Relaxed surfaces of NaCsSr6Nb16O32 (Pm)

Miller indices refer to the conventional cell with roughly a = 5.1 Å, b = 5.9 Å, c = 26.0 Å, beta = 94.0°. A slab's termination, or an adsorbate's site, needn't be the most stable one. Unless it was free, the lattice is the bulk crystal's, which may come from another functional.

A (001) slab (1 Cs, 1 Na, 16 Nb, 32 O and 6 Sr atoms), relaxed in r2SCAN with the first 38 atoms held:
56
Lattice="5.1051 0 0 0 5.8958 0 0 0 41.7745" pbc="T T F"
O 0.709 0 12.917
O 3.237 1.446 13.003
O 0.705 2.948 12.969
O 3.237 4.45 13.003
Sr 4.201 2.948 14.743
Sr 2.171 0 14.844
O 0.568 0 16.637
O 3.136 1.5 16.618
O 3.136 4.396 16.618
O 0.571 2.948 16.677
Nb 3.986 0 17.899
Nb 1.419 1.474 17.935
Nb 1.419 4.422 17.935
Nb 3.986 2.948 17.969
O 0.571 0 19.194
O 0.568 2.948 19.235
O 3.136 1.448 19.255
O 3.136 4.448 19.255
Sr 2.171 2.948 21.019
Sr 4.196 0 21.11
O 0.694 0 22.895
O 3.231 1.5 22.875
O 0.69 2.948 22.935
O 3.231 4.396 22.875
Nb 2.38 0 24.16
Nb 4.948 1.474 24.195
Nb 2.381 2.948 24.23
Nb 4.948 4.422 24.195
O 0.69 0 25.453
O 3.231 1.448 25.512
O 0.693 2.948 25.492
O 3.231 4.448 25.512
Sr 4.196 2.948 27.286
Sr 2.169 0 27.386
O 3.139 1.497 29.13
O 3.139 4.399 29.13
O 0.579 0 29.172
O 0.57 2.948 29.194
Cs 4.108 2.948 8.287
O 0.681 0 10.442
O 3.256 1.499 10.461
O 0.696 2.948 10.461
O 3.256 4.397 10.461
Nb 2.4 0 11.629
Nb 4.96 1.458 11.677
Nb 2.378 2.948 11.7
Nb 4.96 4.438 11.677
Nb 4.001 0 30.387
Nb 1.418 1.49 30.472
Nb 3.981 2.948 30.498
Nb 1.418 4.406 30.472
O 0.551 0 31.679
O 3.144 1.428 31.674
O 0.581 2.948 31.684
O 3.144 4.468 31.674
Na 3.983 0 33.216

A (12-1) slab (5 Cs, 5 Na, 80 Nb, 160 O and 30 Sr atoms), relaxed in r2SCAN with the first 103 atoms held:
280
Lattice="11.7902 0 0 -2.7614 25.8476 0 0 0 29.561" pbc="T T F"
O -0.493 22.016 12.494
O 2.431 21.955 12.482
O 5.405 21.976 12.495
O 8.352 21.958 12.526
Sr 6.78 6.906 12.631
O -0.609 18.319 12.79
O 5.283 18.268 12.795
O 2.37 18.353 12.801
O 8.238 18.35 12.753
Nb 3.636 3.728 12.941
Nb 6.596 3.693 12.936
Nb 9.531 3.728 12.941
Nb 0.701 3.763 12.931
O -0.612 15.836 12.945
O 2.342 15.839 12.928
O 5.297 15.756 12.942
O 8.248 15.84 12.947
Sr 0.883 0.551 13.025
Nb 2.265 10.031 13.335
Nb 8.168 10.032 13.349
Nb -0.683 10.055 13.343
Na 4.98 13.157 13.286
Nb 5.193 9.991 13.358
Sr 4.017 20.235 13.406
Sr 10.919 6.869 13.649
Nb 3.817 17.042 13.719
Nb 0.872 17.077 13.727
Nb 6.756 17.076 13.709
Nb 9.729 17.107 13.705
Sr 5.025 0.705 14.03
O 3.751 11.311 14.111
O 6.649 11.3 14.092
O 9.641 11.293 14.115
Nb 2.445 23.341 14.123
Nb -0.49 23.376 14.114
Nb 5.405 23.376 14.114
Nb 8.34 23.411 14.119
O 0.796 11.305 14.164
O 0.77 8.755 14.261
O 3.736 8.797 14.275
O 6.688 8.757 14.301
O 9.638 8.819 14.27
Sr 8.153 20.198 14.425
O 6.584 5.146 14.528
O 0.715 5.148 14.573
O 3.639 5.089 14.56
O 9.532 5.127 14.559
O 0.689 2.513 14.691
O 3.636 2.536 14.72
O 6.61 2.516 14.736
O 9.534 2.575 14.716
Cs 8.279 13.652 14.757
O -1.964 24.748 14.912
O 0.981 24.686 14.887
O 3.905 24.745 14.867
O 6.879 24.726 14.883
O -1.99 22.113 15.03
O 0.984 22.133 15.043
O 6.876 22.174 15.042
O 3.931 22.116 15.074
Sr 2.359 7.063 15.179
O 0.862 18.425 15.343
O 3.817 18.508 15.301
O 6.761 18.476 15.338
O 9.74 18.511 15.349
Nb 2.175 3.851 15.484
Nb 5.11 3.885 15.489
Nb 8.07 3.92 15.479
Nb 11.006 3.885 15.489
O 0.876 15.914 15.49
O 3.827 15.997 15.495
O 6.757 15.993 15.493
O 9.712 15.996 15.476
Sr 8.252 0.709 15.573
Na 0.559 13.314 15.834
Nb 0.772 10.148 15.906
Nb 3.747 10.189 15.897
Nb 6.686 10.212 15.891
Nb 9.634 10.188 15.883
Sr -0.404 20.393 15.954
Sr 6.498 7.026 16.197
Nb -0.604 17.199 16.267
Nb 2.335 17.234 16.257
Nb 8.241 17.235 16.275
Nb 5.308 17.265 16.253
Sr 0.604 0.862 16.578
O 2.228 11.458 16.64
O -0.67 11.469 16.659
O 5.22 11.45 16.663
O 8.165 11.462 16.712
Nb -1.976 23.499 16.671
Nb 0.984 23.534 16.662
Nb 6.879 23.534 16.662
Nb 3.919 23.568 16.667
O 2.267 8.915 16.849
O 8.139 8.912 16.809
O -0.685 8.954 16.823
O 5.217 8.976 16.818
Sr 3.732 20.355 16.973
O 11.008 5.246 17.108
O 2.163 5.303 17.076
O 5.111 5.285 17.107
O 8.084 5.306 17.121
Nb 8.176 9.978 8.338
Nb 2.257 9.927 8.352
Nb 5.192 9.934 8.355
Nb -0.689 9.967 8.355
Cs 5.506 13.87 8.736
Sr 7.906 6.541 8.767
Sr 2.004 0.554 9.012
O 9.618 8.575 8.972
O 0.781 8.653 9.048
O 6.697 8.656 8.995
O 0.809 11.225 9.043
O 3.71 11.249 8.995
O 6.681 11.198 9.014
O 3.735 8.679 9.106
O 9.628 11.205 9.095
Nb -0.475 23.006 9.125
Nb 2.449 23.014 9.122
Nb 5.421 23.064 9.118
Nb 8.346 23.056 9.117
Sr 5.142 19.691 9.47
O 3.627 4.722 9.565
O 0.708 4.781 9.617
O 9.536 4.991 9.626
O 6.595 2.362 9.742
O 9.523 2.404 9.694
O 6.579 4.918 9.663
O 0.963 24.443 9.66
O 3.934 24.373 9.742
O 0.685 2.237 9.784
O 3.635 2.151 9.771
Na 2.088 13.083 9.833
O 6.861 21.714 9.846
O 6.895 24.349 9.804
O -1.948 24.384 9.753
O -1.96 21.796 9.922
O 3.945 21.789 9.936
Sr -0.508 6.757 10.002
O 0.997 21.831 9.983
Sr 5.363 0.468 10.429
Nb 2.164 3.566 10.408
Nb 5.115 3.619 10.38
Nb 8.058 3.642 10.402
Nb 11.013 3.594 10.38
O 6.753 15.633 10.449
O 9.692 17.943 10.362
O 0.87 17.96 10.358
O 3.84 18.062 10.357
O 6.758 18.169 10.354
O 0.91 15.507 10.546
O 3.831 15.57 10.481
O 9.701 15.47 10.611
Na 9.314 13.148 10.659
Sr 3.56 6.715 10.807
Nb 9.618 9.913 10.824
Nb 0.792 9.958 10.813
Nb 3.744 10.008 10.82
Nb 6.682 9.969 10.808
Sr 8.508 19.939 10.84
Nb -0.604 16.759 11.092
Nb 2.368 16.805 11.101
Nb 8.221 16.761 11.127
Sr 9.456 0.585 11.188
Nb 5.293 16.836 11.173
O 5.197 8.649 11.648
O 2.279 8.719 11.645
O -0.716 11.189 11.577
O 2.257 11.241 11.581
O 5.22 11.212 11.641
O 8.178 11.201 11.594
Sr 0.798 19.94 11.648
Nb -1.96 23.207 11.572
Nb 3.936 23.204 11.57
Nb 6.873 23.158 11.597
Nb 0.974 23.252 11.595
O -0.68 8.642 11.699
O 8.148 8.668 11.659
O 2.194 4.96 12.008
O 5.111 4.979 12.028
O 11.017 4.993 12.001
O 5.12 2.372 12.15
O 8.081 2.408 12.146
O 8.059 4.934 12.053
O 2.161 2.435 12.184
O 11.011 2.39 12.166
O 5.421 24.511 12.31
O -0.49 24.556 12.33
O 2.461 24.575 12.348
O 8.33 24.564 12.302
Cs 0.737 13.525 12.602
O 2.187 2.696 17.296
O 8.054 2.688 17.251
O 11.004 2.705 17.269
O 5.098 2.752 17.288
O 8.353 24.831 17.408
O -0.495 24.881 17.421
O 2.437 24.863 17.44
O 5.398 24.895 17.447
Cs 3.843 13.799 17.56
O -0.498 22.281 17.609
O 2.457 22.34 17.562
O 5.403 22.294 17.584
O 8.328 22.311 17.603
Sr 9.724 7.292 17.948
O -0.61 18.647 17.883
O 2.325 18.649 17.913
O 8.23 18.57 17.941
O 5.324 18.671 17.934
Nb 0.684 4.048 18.032
Nb 9.542 4.007 18.007
Nb 3.645 4.099 18.006
Nb 6.579 4.058 18.034
O 8.242 16.054 18.045
O 5.281 16.164 18.034
O -0.587 16.124 18.072
O 2.339 16.168 18.058
Sr 3.821 0.843 18.378
Nb -0.681 10.432 18.478
Nb 2.262 10.413 18.477
Nb 5.212 10.37 18.461
Nb 8.161 10.384 18.495
Na 7.974 13.491 18.46
Sr 2.039 7.263 18.759
Nb 6.768 17.324 18.801
Nb 0.879 17.408 18.789
Nb 3.814 17.415 18.813
Nb 9.712 17.352 18.794
Sr 6.957 20.591 18.785
O 6.693 11.61 19.048
O 0.803 11.651 19.024
O 9.602 11.697 19.032
Sr 7.928 0.963 19.16
O 3.757 8.991 19.237
O 6.672 9.132 19.236
O 0.797 9.205 19.21
O 3.752 11.488 19.171
Nb -0.495 23.712 19.221
Nb 2.46 23.657 19.195
Nb 5.402 23.668 19.224
Nb 8.354 23.724 19.194
O 9.646 9.244 19.256
Sr -0.74 20.575 19.548
O 9.519 5.422 19.622
O 0.689 5.444 19.693
O 6.565 5.464 19.676
O 0.67 2.864 19.839
O 3.622 2.898 19.79
O 3.659 5.52 19.776
O 3.922 24.936 19.848
O -1.959 25.068 19.798
O 6.886 25.136 19.827
O 9.554 2.816 19.945
O 6.585 2.883 19.858
O 0.997 24.904 19.896
O 0.983 22.334 19.997
O 3.934 22.394 19.961
O -1.974 22.531 19.997
O 6.891 22.573 20.044
Sr 5.377 7.554 20.225
Nb 2.17 4.178 20.489
Nb 5.096 4.176 20.487
Nb 8.067 4.243 20.482
Nb 10.989 4.245 20.48
Cs -0.467 13.669 20.462
O 6.769 18.707 20.518
O 9.704 18.756 20.525
Sr 11.273 0.872 20.628
O 3.81 16.25 20.634
O 0.858 16.262 20.632
O 3.805 18.761 20.608
O 0.901 18.855 20.616
O 6.776 16.222 20.703
O 9.739 16.235 20.668
Sr 2.597 20.866 20.974
Nb -0.595 17.527 21.294
Nb 2.325 17.467 21.289
Nb 5.287 17.469 21.252
Nb 8.266 17.488 21.253

A (10-1) slab (3 Cs, 3 Na, 48 Nb, 96 O and 18 Sr atoms), relaxed in r2SCAN with the first 97 atoms held:
168
Lattice="5.8958 0 0 0 25.9947 0 0 0 33.9121" pbc="T T F"
Sr 0 0.793 12.889
O 1.446 18.624 12.932
O 4.45 18.624 12.932
O 0 11.475 13.05
O 2.948 11.457 13.058
Nb 0 23.576 13.074
Nb 2.948 23.645 13.066
Nb 1.474 3.947 13.257
Nb 4.422 3.947 13.257
O 1.485 16.127 13.25
O 4.411 16.127 13.25
O 0 8.976 13.377
O 2.948 8.997 13.366
Sr 2.948 20.47 13.675
O 0 5.3 13.944
O 2.948 5.338 13.942
Nb 1.482 10.36 14.055
Nb 4.414 10.36 14.055
O 0 2.761 14.261
O 2.948 2.8 14.253
Cs 2.948 13.948 14.335
O 0 25.068 14.593
O 2.948 25.108 14.585
Nb 1.464 17.514 14.802
Nb 4.432 17.514 14.802
O 0 22.53 14.903
O 2.948 22.57 14.902
Sr 0 7.399 15.174
O 0 18.855 15.5
O 2.948 18.906 15.489
O 1.432 11.783 15.617
O 4.463 11.783 15.617
Nb 1.474 23.922 15.589
Nb 4.422 23.922 15.589
Nb 0 4.224 15.78
Nb 2.948 4.293 15.771
O 0 16.357 15.792
O 2.948 16.437 15.798
O 1.497 9.25 15.922
O 4.399 9.25 15.922
Sr 2.948 1.081 15.957
O 1.448 5.67 16.458
O 4.448 5.67 16.458
Na 0 13.806 16.476
Nb 0 10.635 16.62
Nb 2.948 10.696 16.59
Sr 0 20.947 16.714
O 1.5 3.052 16.781
O 4.396 3.052 16.781
O 1.448 25.443 17.131
O 4.448 25.443 17.131
Sr 2.948 7.549 17.198
Nb 0 17.792 17.336
Nb 2.948 17.855 17.31
O 1.5 22.825 17.454
O 4.396 22.825 17.454
Sr 0 1.42 17.955
O 1.446 19.25 17.998
O 4.45 19.25 17.998
O 0 12.101 18.117
O 2.948 12.083 18.125
Nb 0 24.202 18.141
Nb 2.948 24.271 18.133
Nb 1.474 4.573 18.323
Nb 4.422 4.573 18.323
O 1.485 16.753 18.317
O 4.411 16.753 18.317
O 0 9.603 18.443
O 2.948 9.623 18.432
Sr 2.948 21.096 18.742
O 0 5.926 19.01
O 2.948 5.964 19.008
Nb 1.482 10.986 19.121
Nb 4.414 10.986 19.121
O 0 3.388 19.327
O 2.948 3.427 19.319
Cs 2.948 14.574 19.401
O 0 25.694 19.66
O 2.948 25.734 19.651
Nb 1.464 18.14 19.869
Nb 4.432 18.14 19.869
O 0 23.156 19.97
O 2.948 23.196 19.968
Sr 0 8.025 20.24
O 0 19.482 20.566
O 2.948 19.532 20.556
O 1.432 12.409 20.684
O 4.463 12.409 20.684
Nb 1.474 24.548 20.656
Nb 4.422 24.548 20.656
Nb 0 4.85 20.846
Nb 2.948 4.919 20.838
O 0 16.983 20.858
O 2.948 17.064 20.864
Sr 2.948 1.707 21.024
O 1.497 9.876 20.989
O 4.399 9.876 20.989
Nb 1.473 3.326 8.323
Nb 4.423 3.326 8.323
O 2.948 4.66 8.843
O 0 4.691 8.873
O 2.948 2.136 9.195
O 0 2.159 9.16
Nb 1.497 16.902 9.853
Nb 4.399 16.902 9.853
Sr 0 6.874 10.097
O 2.948 18.248 10.356
O 0 18.255 10.37
O 0 15.721 10.617
Nb 0 3.601 10.733
Nb 2.948 3.663 10.726
O 1.432 11.111 10.698
O 4.464 11.111 10.698
O 2.948 15.759 10.664
Sr 2.948 0.381 10.925
O 1.473 8.589 10.968
O 4.423 8.589 10.968
Na 0 13.012 11.144
O 1.441 5.037 11.395
O 4.454 5.037 11.395
Nb 0 9.994 11.534
Nb 2.948 10.103 11.47
O 1.51 2.419 11.721
O 4.386 2.419 11.721
Sr 0 20.382 11.668
Sr 2.948 6.96 12.145
O 1.471 24.835 12.159
O 4.425 24.835 12.159
Nb 0 17.173 12.29
Nb 2.948 17.228 12.272
O 1.475 22.208 12.483
O 4.42 22.208 12.483
O 1.471 6.287 21.428
O 4.424 6.287 21.428
Nb 2.948 11.324 21.644
Na 0 14.617 21.559
Nb 0 11.264 21.654
O 1.477 3.66 21.753
O 4.419 3.66 21.753
Sr 0 21.538 21.761
O 1.438 0.082 22.191
O 4.458 0.082 22.191
Sr 2.948 8.113 22.235
Nb 0 18.416 22.442
Nb 2.948 18.483 22.388
O 1.506 23.457 22.514
O 4.39 23.457 22.514
O 1.473 19.908 22.942
O 4.422 19.908 22.942
Sr 0 2.119 22.987
Nb 0 24.832 23.186
Nb 2.948 24.895 23.179
O 2.948 12.746 23.292
O 0 12.774 23.255
O 1.494 17.394 23.285
O 4.402 17.394 23.285
O 2.948 10.221 23.533
O 0 10.24 23.556
Sr 2.948 21.635 23.777
Nb 1.455 11.572 24.085
Nb 4.441 11.572 24.085
O 0 0.363 24.718
Cs 2.948 15.469 24.686
O 2.948 0.34 24.754
O 2.948 23.801 25.036
O 0 23.833 25.068
Nb 1.475 25.166 25.59
Nb 4.421 25.166 25.59

A (12-3) slab (5 Cs, 5 Na, 80 Nb, 160 O and 30 Sr atoms), relaxed in r2SCAN with the first 131 atoms held:
280
Lattice="11.7902 0 0 0.1869 26.6543 0 0 0 30.3976" pbc="T T F"
O 0.802 11.879 12.49
O 3.701 11.865 12.473
O 6.693 11.861 12.497
O 9.638 11.883 12.543
Sr 8.438 21.145 12.562
Cs 5.331 14.3 12.676
Nb 6.866 24.331 12.673
Nb 0.97 24.399 12.655
Nb 3.931 24.363 12.657
Nb 9.826 24.363 12.657
Nb 0.688 4.212 12.791
Nb 3.648 4.177 12.793
Nb 6.583 4.212 12.791
Nb 9.543 4.244 12.775
Sr 7.971 7.43 12.886
O 6.763 16.738 12.934
O 0.879 16.743 12.953
O 3.809 16.739 12.951
O 9.718 16.66 12.963
O 0.788 9.442 13.132
O 9.612 9.398 13.126
O 6.69 9.462 13.122
O 8.326 25.851 13.134
O 3.74 9.408 13.165
O 5.402 25.797 13.165
O 11.3 25.835 13.154
O 2.457 25.863 13.178
Sr 9.725 1.11 13.481
Nb 2.359 18.132 13.454
Nb 5.293 18.107 13.482
Nb 8.238 18.07 13.48
Nb 11.177 18.102 13.464
Sr 0.784 21.303 13.57
Na 9.401 14.174 13.798
O 2.431 23.299 13.797
O 5.405 23.321 13.807
O 8.352 23.31 13.84
O 11.297 23.361 13.798
O 0.691 5.857 14.121
O 3.636 5.907 14.078
O 6.583 5.895 14.112
O 9.557 5.918 14.122
Sr 2.076 1.453 14.438
Sr 11.201 7.914 14.35
Nb 3.738 11.14 14.447
Nb 6.686 11.115 14.444
Nb 0.799 11.119 14.458
Nb 9.614 11.08 14.474
O 9.531 3.354 14.741
O 0.688 3.382 14.765
O 3.662 3.365 14.785
O 6.586 3.42 14.754
O 5.283 19.739 14.81
O 2.37 19.824 14.8
O 8.238 19.812 14.753
O 11.182 19.788 14.795
O 11.07 12.506 14.944
O 2.272 12.503 14.968
O 5.217 12.524 15.014
O 8.172 12.52 14.961
Sr 4.017 21.787 15.033
Cs 0.91 14.942 15.147
Nb 2.445 24.973 15.144
Nb 5.405 25.005 15.128
Nb 8.34 25.04 15.126
Nb 11.3 25.005 15.128
Nb 5.122 4.886 15.246
Nb 11.017 4.818 15.264
Nb 2.162 4.853 15.262
Nb 8.057 4.853 15.262
Sr 3.55 8.072 15.357
O 5.297 17.302 15.434
O 2.342 17.38 15.405
O 8.248 17.385 15.423
O 11.178 17.38 15.422
O 5.191 10.04 15.597
O 11.109 10.05 15.636
O 2.269 10.104 15.593
O 8.157 10.084 15.603
O 0.981 26.439 15.636
O 3.905 26.493 15.605
O 6.879 26.477 15.624
O 9.826 26.504 15.649
Nb 6.756 18.744 15.935
Nb 9.729 18.774 15.925
Sr 5.304 1.751 15.952
Nb 0.872 18.748 15.952
Nb 3.817 18.712 15.951
Sr 8.153 21.945 16.041
Na 4.98 14.816 16.269
O 9.8 23.94 16.268
O 0.984 23.963 16.277
O 3.931 23.952 16.311
O 6.876 24.002 16.269
O 11.005 6.548 16.549
O 2.162 6.536 16.583
O 8.06 6.499 16.592
O 5.136 6.56 16.593
Sr 6.78 8.555 16.821
Sr 9.446 2.094 16.909
Nb 5.193 11.722 16.945
Nb 2.265 11.757 16.915
Nb 8.168 11.761 16.928
Nb 11.107 11.782 16.918
O 5.11 3.996 17.212
O 8.057 4.023 17.236
O 2.165 4.061 17.225
O 3.817 20.454 17.224
O 11.031 4.007 17.256
O 0.862 20.38 17.281
O 6.761 20.429 17.266
O 9.74 20.466 17.271
O 6.649 13.148 17.415
O 9.641 13.145 17.439
O 3.751 13.162 17.432
O 0.796 13.166 17.485
Sr 11.386 22.429 17.504
Cs 8.279 15.584 17.618
Nb 0.984 25.647 17.599
Nb 6.879 25.647 17.599
Nb 9.814 25.614 17.615
Nb 3.919 25.682 17.597
Nb 0.701 5.528 17.717
Nb 3.636 5.495 17.733
Nb 6.596 5.46 17.734
Nb 9.531 5.495 17.733
Sr 10.919 8.713 17.828
O 0.876 17.943 17.905
O 3.827 18.027 17.894
O 6.757 18.022 17.893
O 9.712 18.022 17.876
O 8.119 9.076 8.343
O 0.959 22.937 9
Sr 8.022 6.579 9.241
O 0.731 4.586 9.31
O 6.572 4.698 9.365
O 9.515 4.674 9.357
Sr 10.865 0.324 9.532
Nb 6.678 9.824 9.575
Nb 9.591 9.807 9.569
Nb 3.734 9.863 9.583
Nb 0.77 9.956 9.588
Cs 9.306 13.798 9.682
O 3.613 2.368 9.779
O 6.583 2.219 9.899
O 9.549 2.159 9.948
O 0.679 2.055 9.965
O 8.137 11.236 9.981
O 2.292 11.307 9.998
O 5.196 11.262 9.987
O 11.039 11.272 9.976
O 11.224 18.439 9.978
O 2.332 18.537 10.021
O 5.315 18.503 9.973
Sr 0.863 20.394 9.959
Na 3.718 13.054 10.23
Nb 2.414 23.67 10.238
Nb 11.325 23.655 10.245
Nb 2.099 3.618 10.34
Nb 5.186 3.635 10.322
Nb 8.066 3.566 10.318
Nb 10.977 3.581 10.331
Sr 0.54 6.71 10.319
O 8.267 16.705 10.291
Nb 8.345 23.749 10.269
Nb 5.405 23.777 10.26
O 2.21 8.709 10.517
O 5.267 16.04 10.543
O 5.24 8.76 10.584
O 11.075 8.803 10.564
O 0.959 25.238 10.585
O 3.903 25.15 10.629
O 9.855 25.151 10.632
O 11.225 15.932 10.706
O 2.351 15.963 10.687
O 6.893 25.163 10.702
O 8.141 8.706 10.78
Sr 2.456 0.547 10.897
Nb 6.514 17.373 10.933
Nb 0.972 17.393 11.036
Nb 3.724 17.431 11.013
Nb 9.991 17.359 10.979
Sr 5.139 20.585 11.036
O 6.848 22.597 11.259
O 3.893 22.695 11.303
O 9.853 22.657 11.3
O 0.977 22.597 11.468
O 2.167 5.273 11.641
O 8.055 5.26 11.631
Sr 6.523 0.774 11.737
O 5.108 5.211 11.663
O 11.022 5.241 11.659
Na 0.937 14.359 11.716
Sr 3.819 7.255 11.851
Nb 2.241 10.464 12.011
Nb 5.225 10.466 12.003
Nb 8.156 10.5 12.005
Nb 11.09 10.487 11.989
O 5.115 2.751 12.247
O 9.64 19.024 12.224
O 6.836 19.131 12.225
O 2.172 2.723 12.265
O 8.074 2.747 12.296
O 10.999 2.801 12.281
O 3.817 19.139 12.334
O 0.862 19.173 12.28
O 8.171 0.403 18.11
O 2.264 0.452 18.146
O 5.207 0.481 18.126
O 11.095 0.456 18.097
O 0.725 10.726 18.118
O 3.705 10.738 18.062
O 6.679 10.678 18.08
O 9.693 10.764 18.082
Nb 11.19 19.349 18.392
Nb 2.338 19.375 18.381
Nb 5.309 19.392 18.38
Nb 8.255 19.396 18.404
Sr 3.738 22.597 18.544
Sr 0.856 2.428 18.659
O 2.458 24.645 18.724
O 5.397 24.584 18.746
O 8.334 24.616 18.728
O 11.3 24.595 18.757
O 6.587 7.252 18.927
O 3.66 7.181 19.102
O 9.504 7.188 19.098
O 0.717 7.26 19.141
Sr 2.38 9.373 19.446
Nb 6.587 12.401 19.35
Nb 3.837 12.457 19.355
Nb 1.089 12.694 19.421
Sr 4.92 2.653 19.492
Nb 9.357 12.381 19.461
O 11.208 21.135 19.625
O 0.678 4.695 19.688
Na 0.926 16.683 19.728
O 6.603 4.61 19.797
O 3.657 4.707 19.757
O 9.501 4.697 19.754
O 8.165 13.74 19.827
O 5.222 13.776 19.799
O 2.217 14.095 19.807
O 2.31 21.084 19.808
O 8.297 21.073 19.877
O 5.337 21.156 19.903
Nb 2.162 6.087 20.128
Nb 11.011 6.101 20.123
Nb 8.029 6.188 20.145
Sr 7.016 23.151 20.056
Nb 2.377 26.216 20.071
Nb 5.466 26.238 20.05
Nb 8.379 26.272 20.06
Nb 11.289 26.283 20.074
Nb 5.141 6.177 20.153
O 11.136 12.379 20.248
O 5.188 11.242 20.323
O 9.62 1.036 20.449
O 6.698 1.145 20.427
Sr 6.631 9.397 20.449
O 8.094 11.246 20.357
O 2.282 11.528 20.418
O 2.328 18.564 20.41
O 5.292 18.62 20.41
O 8.284 18.607 20.385
O 11.24 18.555 20.388
O 0.795 0.976 20.496
O 3.764 0.83 20.612
Nb 6.81 19.915 20.811
Nb 0.872 20.017 20.822
Nb 3.794 19.976 20.799
Nb 9.771 19.99 20.828
Sr 8.302 2.871 20.859
Cs 4.314 16.034 21.032
O 0.988 25.145 21.021
O 9.838 25.174 21.032
Sr 11.316 23.258 21.148
O 6.833 25.267 21.079
O 6.6 6.88 21.399
O 11.227 20.735 22.063
